Relaxed structures from a DFT study of atomic H adsorbed on bare Al(111)

They can include metastable forms and reference structures, such as a clean host or a free molecule. Learned potentials proposed many of the starting structures, and made any amorphous part.

A slab (Al64H), relaxed in r2SCAN+rVV10 with the first 32 atoms held:
65
Lattice="11.281 0 0 -5.6405 9.7697 0 0 0 24" pbc="T T F"
Al 0 1.628 5
Al 2.82 1.628 5
Al 5.641 1.628 5
Al 8.461 1.628 5
Al -1.41 4.071 5
Al 1.41 4.071 5
Al 4.23 4.071 5
Al 7.051 4.071 5
Al -2.82 6.513 5
Al 0 6.513 5
Al 2.82 6.513 5
Al 5.641 6.513 5
Al -4.23 8.956 5
Al -1.41 8.956 5
Al 1.41 8.956 5
Al 4.23 8.956 5
Al 1.41 0.814 7.303
Al 4.23 0.814 7.303
Al 7.051 0.814 7.303
Al 9.871 0.814 7.303
Al 0 3.257 7.303
Al 2.82 3.257 7.303
Al 5.641 3.257 7.303
Al 8.461 3.257 7.303
Al -1.41 5.699 7.303
Al 1.41 5.699 7.303
Al 4.23 5.699 7.303
Al 7.051 5.699 7.303
Al -2.82 8.141 7.303
Al 0 8.141 7.303
Al 2.82 8.141 7.303
Al 5.641 8.141 7.303
Al 8.452 0.002 9.617
Al 11.262 0.011 9.604
Al 1.4 2.44 9.625
Al 4.219 2.438 9.623
Al 7.047 2.445 9.614
Al 9.864 2.449 9.617
Al -2.818 4.891 9.62
Al 0 4.886 9.618
Al 2.819 4.886 9.609
Al 5.639 4.897 9.623
Al -4.22 7.336 9.634
Al 1.41 7.326 9.618
Al 4.228 7.338 9.625
Al -2.823 9.756 9.634
Al -0.004 9.765 9.619
Al -1.424 7.335 9.683
Al 5.628 1.622 11.944
Al 8.436 1.643 11.942
Al 4.231 4.07 11.944
Al 7.05 4.085 11.945
Al 0.045 6.487 11.926
Al -4.349 9.024 11.883
Al 2.804 1.607 11.958
Al -0.041 1.668 11.951
Al -1.415 4.096 11.962
Al 1.412 4.055 11.951
Al -2.814 6.517 12.014
Al 2.835 6.519 11.951
Al 5.65 6.538 11.958
Al -1.41 8.948 12.014
Al 1.386 8.947 11.961
Al 4.176 8.972 11.951
H -2.348 7.869 13.13

A slab (Al64H), relaxed in rev-vdW-DF2 with the first 32 atoms held:
65
Lattice="11.4311 0 0 -5.7155 9.8996 0 0 0 24.3192" pbc="T T F"
Al 0 1.65 5.066
Al 2.857 1.65 5.066
Al 5.716 1.65 5.066
Al 8.573 1.65 5.066
Al -1.429 4.125 5.066
Al 1.429 4.125 5.066
Al 4.286 4.125 5.066
Al 7.145 4.125 5.066
Al -2.857 6.6 5.066
Al 0 6.6 5.066
Al 2.857 6.6 5.066
Al 5.716 6.6 5.066
Al -4.286 9.075 5.066
Al -1.429 9.075 5.066
Al 1.429 9.075 5.066
Al 4.286 9.075 5.066
Al 1.429 0.825 7.4
Al 4.286 0.825 7.4
Al 7.145 0.825 7.4
Al 10.002 0.825 7.4
Al 0 3.3 7.4
Al 2.858 3.3 7.4
Al 5.716 3.3 7.4
Al 8.573 3.3 7.4
Al -1.429 5.775 7.4
Al 1.429 5.775 7.4
Al 4.286 5.775 7.4
Al 7.145 5.775 7.4
Al -2.857 8.249 7.4
Al 0 8.249 7.4
Al 2.858 8.249 7.4
Al 5.716 8.249 7.4
Al -1.416 2.468 9.741
Al 1.448 2.462 9.737
Al 0.02 4.93 9.735
Al 5.726 4.944 9.74
Al -5.694 9.889 9.737
Al -2.845 9.892 9.745
Al 2.885 9.892 9.735
Al 4.295 2.456 9.756
Al 7.151 2.46 9.756
Al 2.87 4.947 9.751
Al -2.842 4.952 9.757
Al -4.266 7.428 9.757
Al -1.4 7.43 9.796
Al 1.43 7.424 9.789
Al 4.295 7.416 9.752
Al 0.01 9.872 9.796
Al 0.023 1.637 12.1
Al 2.864 1.648 12.122
Al 5.737 1.623 12.129
Al 8.617 1.64 12.116
Al -1.399 4.093 12.116
Al 1.464 4.092 12.113
Al 4.311 4.102 12.114
Al 7.176 4.107 12.115
Al 0.027 6.514 12.133
Al -2.823 6.595 12.13
Al 2.885 6.584 12.116
Al 5.748 6.59 12.115
Al -4.282 9.07 12.122
Al -1.473 9.1 12.136
Al 1.517 9.094 12.132
Al 4.333 9.061 12.113
H 0.103 8.191 13.02

A slab (Al64H), relaxed in vdW-DF2 with the first 32 atoms held:
65
Lattice="11.5698 0 0 -5.7849 10.0198 0 0 0 24.6144" pbc="T T F"
Al 0 1.67 5.128
Al 2.892 1.67 5.128
Al 5.785 1.67 5.128
Al 8.678 1.67 5.128
Al -1.446 4.175 5.128
Al 1.446 4.175 5.128
Al 4.338 4.175 5.128
Al 7.231 4.175 5.128
Al -2.892 6.68 5.128
Al 0 6.68 5.128
Al 2.892 6.68 5.128
Al 5.785 6.68 5.128
Al -4.338 9.185 5.128
Al -1.446 9.185 5.128
Al 1.446 9.185 5.128
Al 4.338 9.185 5.128
Al 1.446 0.835 7.49
Al 4.338 0.835 7.49
Al 7.231 0.835 7.49
Al 10.124 0.835 7.49
Al 0 3.34 7.49
Al 2.892 3.34 7.49
Al 5.785 3.34 7.49
Al 8.678 3.34 7.49
Al -1.446 5.845 7.49
Al 1.446 5.845 7.49
Al 4.338 5.845 7.49
Al 7.231 5.845 7.49
Al -2.892 8.349 7.49
Al 0 8.349 7.49
Al 2.892 8.349 7.49
Al 5.785 8.349 7.49
Al 2.888 0.003 9.826
Al 5.818 4.991 9.845
Al -1.412 7.492 9.843
Al 0.037 10.001 9.843
Al -1.409 2.484 9.858
Al 1.478 2.511 9.854
Al 4.362 2.495 9.852
Al 7.265 2.468 9.888
Al -2.843 4.999 9.888
Al 0.043 5.017 9.88
Al 2.917 5.012 9.865
Al -4.318 7.5 9.852
Al 4.349 7.493 9.865
Al 2.908 9.979 9.88
Al 5.796 9.99 9.855
Al 1.419 7.531 10.127
Al -1.504 9.218 12.129
Al 0.044 1.645 12.241
Al 2.916 1.685 12.23
Al 4.455 4.075 12.245
Al 5.93 6.629 12.246
Al -4.34 9.157 12.231
Al 5.852 1.557 12.286
Al 8.739 1.599 12.303
Al 7.331 4.117 12.269
Al -1.354 4.157 12.303
Al 1.525 4.175 12.31
Al 3.099 6.561 12.283
Al -2.76 6.678 12.287
Al 4.379 9.117 12.311
Al 0.121 6.651 12.559
Al 1.533 9.095 12.558
H 0.762 7.911 13.689
